Relaxed structures: P63/mmc Zr(0001) on Pbam Bi2Al4O9(100)

10 cells of Zr(0001) on 2 of Bi2Al4O9(100), with [1-100] along [001]; the film is strained by +1.3% and +0.1% in the plane and −0.4% along its normal. The learned potential PET-MAD placed the film on the substrate, for up to three pairs of terminations. DFT then relaxed up to 6 Å on each side of the interface, with the rest of the substrate held and the rest of the film rigid, and the same atoms of each slab alone.

The interface (Al40Bi20O90Zr50), relaxed in r2SCAN+rVV10:
200
Lattice="5.6766 0 0 0 16.2032 0 0 0 44.8" pbc="T T F"
Bi 0.001 1.065 6.82
Bi 0.001 9.166 6.82
O 0.001 7.503 8.033
O 0.001 15.604 8.033
O 1.371 1.789 8.144
O 4.304 1.779 8.148
O 1.371 9.891 8.144
O 4.304 9.881 8.148
O 2.837 7.452 8.234
O 2.837 15.554 8.234
Al 2.838 2.262 8.917
Al 2.838 10.364 8.917
Al 1.436 7.83 9.198
Al 4.241 7.832 9.194
Al 1.436 15.932 9.198
Al 4.241 15.933 9.194
O 2.837 3.84 9.538
O 2.837 11.942 9.538
O 2.834 0.953 10.238
O 2.834 9.054 10.238
O 5.676 0.478 10.271
O 1.448 6.399 10.339
O 4.227 6.402 10.34
O 5.676 8.58 10.271
O 1.448 14.501 10.339
O 4.227 14.503 10.34
Al 2.839 5.299 10.463
Al 2.839 13.4 10.463
Bi 0 2.693 10.589
Bi 0 10.794 10.589
Bi 5.676 6.749 11.864
Bi 5.676 14.851 11.864
Al 2.837 1.318 12.009
Al 2.837 9.42 12.009
O 0 4.592 12.052
O 2.838 4.758 12.132
O 0 12.694 12.052
O 2.838 12.86 12.132
O 1.407 2.356 12.187
O 4.268 2.356 12.185
O 1.407 10.458 12.187
O 4.268 10.458 12.185
O 2.838 0 13.152
Al 1.477 4.051 13.152
Al 4.199 4.051 13.152
O 2.838 8.102 13.152
Al 1.477 12.152 13.152
Al 4.199 12.152 13.152
O 1.421 5.721 14.126
O 4.256 5.721 14.126
O 1.421 13.822 14.126
O 4.256 13.822 14.126
O 2.838 3.345 14.21
O 2.838 11.447 14.21
O 0 3.496 14.254
Al 2.838 6.788 14.297
O 0 11.598 14.254
Al 2.838 14.89 14.297
Bi 0 1.337 14.437
Bi 0 9.439 14.437
Bi 0 5.388 15.716
Bi 0 13.49 15.716
Al 2.838 2.737 15.855
O 2.838 7.396 15.943
O 0 7.547 15.899
Al 2.838 10.839 15.855
O 2.838 15.497 15.943
O 0 15.649 15.899
O 1.421 1.67 16.026
O 4.256 1.67 16.026
O 1.421 9.771 16.026
O 4.256 9.771 16.026
Al 1.477 0 17
Al 4.199 0 17
O 2.838 4.051 17
Al 1.477 8.102 17
Al 4.199 8.102 17
O 2.838 12.152 17
O 1.421 6.432 17.974
O 4.256 6.432 17.974
O 1.421 14.533 17.974
O 4.256 14.533 17.974
O 0 0.554 18.102
O 2.838 0.706 18.058
Al 2.838 5.364 18.145
O 0 8.656 18.102
O 2.838 8.807 18.058
Al 2.838 13.466 18.145
Bi 0 2.713 18.285
Bi 0 10.815 18.285
Bi 0 6.764 19.563
Bi 0 14.866 19.563
Al 2.838 1.313 19.703
O 0 4.605 19.746
Al 2.838 9.415 19.703
O 0 12.707 19.746
O 2.838 4.757 19.79
O 2.838 12.858 19.79
O 1.421 2.381 19.874
O 4.256 2.381 19.874
O 1.421 10.482 19.874
O 4.256 10.482 19.874
O 2.838 0 20.848
Al 1.477 4.051 20.848
Al 4.199 4.051 20.848
O 2.838 8.102 20.848
Al 1.477 12.152 20.848
Al 4.199 12.152 20.848
O 4.26 5.751 21.74
O 2.822 3.287 21.834
O 1.423 5.72 21.825
O 4.287 13.857 21.8
O 2.838 11.423 21.869
O 1.443 13.851 21.884
O 0.002 3.505 21.988
Al 2.834 6.778 21.951
O 0 11.632 21.99
Al 2.872 14.902 22.03
Bi 0.116 1.34 22.187
Bi 0.037 9.438 22.252
Bi 5.606 5.362 23.415
Bi 5.639 13.453 23.424
Al 2.91 2.803 23.498
Al 2.895 10.894 23.54
O 4.281 1.704 23.678
O 2.88 7.264 23.708
O 1.556 1.644 23.76
O 0.024 7.673 23.814
O 1.487 9.823 23.774
O 4.255 9.786 23.761
O 0.041 15.731 23.78
O 3.035 15.286 23.86
O 3.266 4.354 24.208
O 3.129 12.424 24.343
Al 4.277 0.301 24.781
Al 2.869 5.865 24.864
Al 1.421 8.311 24.886
Al 4.286 8.308 24.902
Al 1.387 0.198 24.966
Al 2.837 13.906 25.112
O 4.172 6.511 25.843
O 1.566 6.579 25.796
O 2.85 8.903 25.849
O 2.903 0.747 25.926
O 1.506 14.758 25.862
O 5.569 0.469 26.056
O 0.011 8.641 26.143
Bi 0.691 3.693 26.153
O 4.012 14.233 26.376
Bi 0.825 11.779 26.762
Zr 0.026 6.698 27.251
Zr 0.13 14.512 27.5
Zr 2.862 5.799 27.764
Zr 2.937 15.656 27.77
Zr 2.881 2.586 27.854
Zr 2.338 9.334 27.852
Zr 3.605 12.406 27.903
Zr 0.153 1.286 27.979
Zr 5.088 9.583 28.073
Zr 5.369 4.208 28.765
Zr 0.894 12.282 29.926
Zr 3.858 7.54 30.179
Zr 3.899 1.07 30.337
Zr 1.014 6.237 30.399
Zr 3.988 14.047 30.357
Zr 1.089 15.562 30.398
Zr 3.783 10.75 30.486
Zr 1.037 2.522 30.623
Zr 3.425 4.345 30.648
Zr 0.9 9.211 30.659
Zr 5.676 1.081 33.008
Zr 2.837 2.701 33.008
Zr 5.676 4.322 33.008
Zr 2.837 5.942 33.008
Zr 5.676 7.562 33.008
Zr 2.837 9.182 33.008
Zr 5.676 10.803 33.008
Zr 2.837 12.423 33.008
Zr 5.676 14.043 33.008
Zr 2.837 15.664 33.008
Zr 3.805 1.08 35.606
Zr 0.966 2.701 35.606
Zr 3.805 4.321 35.606
Zr 0.966 5.941 35.606
Zr 3.805 7.562 35.606
Zr 0.966 9.182 35.606
Zr 3.805 10.802 35.606
Zr 0.966 12.422 35.606
Zr 3.805 14.043 35.606
Zr 0.966 15.663 35.606
Zr 5.675 1.081 38.024
Zr 2.836 2.701 38.024
Zr 5.675 4.322 38.024
Zr 2.836 5.942 38.024
Zr 5.675 7.562 38.024
Zr 2.836 9.182 38.024
Zr 5.675 10.803 38.024
Zr 2.836 12.423 38.024
Zr 5.675 14.043 38.024
Zr 2.836 15.664 38.024

The strained slab of P63/mmc Zr(0001) alone (Zr50), relaxed in r2SCAN+rVV10:
50
Lattice="5.6766 0 0 0 16.2032 0 0 0 23.04" pbc="T T F"
Zr 5.637 1.057 6.512
Zr 2.799 2.678 6.512
Zr 5.637 4.298 6.512
Zr 2.799 5.918 6.512
Zr 5.637 7.538 6.512
Zr 2.799 9.159 6.512
Zr 5.637 10.779 6.512
Zr 2.799 12.399 6.512
Zr 5.637 14.02 6.512
Zr 2.799 15.64 6.512
Zr 3.766 1.057 8.911
Zr 0.927 2.678 8.911
Zr 3.766 4.298 8.911
Zr 0.927 5.918 8.911
Zr 3.766 7.539 8.911
Zr 0.927 9.159 8.911
Zr 3.766 10.779 8.911
Zr 0.927 12.399 8.911
Zr 3.766 14.02 8.911
Zr 0.927 15.64 8.911
Zr 5.625 1.056 11.516
Zr 2.787 2.676 11.516
Zr 5.625 4.297 11.516
Zr 2.787 5.917 11.516
Zr 5.625 7.537 11.516
Zr 2.787 9.158 11.516
Zr 5.625 10.778 11.516
Zr 2.787 12.399 11.516
Zr 5.625 14.019 11.516
Zr 2.787 15.639 11.516
Zr 3.754 1.056 14.114
Zr 0.916 2.676 14.114
Zr 3.754 4.296 14.114
Zr 0.916 5.917 14.114
Zr 3.754 7.537 14.114
Zr 0.916 9.157 14.114
Zr 3.754 10.777 14.114
Zr 0.916 12.398 14.114
Zr 3.754 14.018 14.114
Zr 0.916 15.639 14.114
Zr 5.624 1.056 16.532
Zr 2.786 2.676 16.532
Zr 5.624 4.297 16.532
Zr 2.786 5.917 16.532
Zr 5.624 7.537 16.532
Zr 2.786 9.158 16.532
Zr 5.624 10.778 16.532
Zr 2.786 12.398 16.532
Zr 5.624 14.019 16.532
Zr 2.786 15.639 16.532
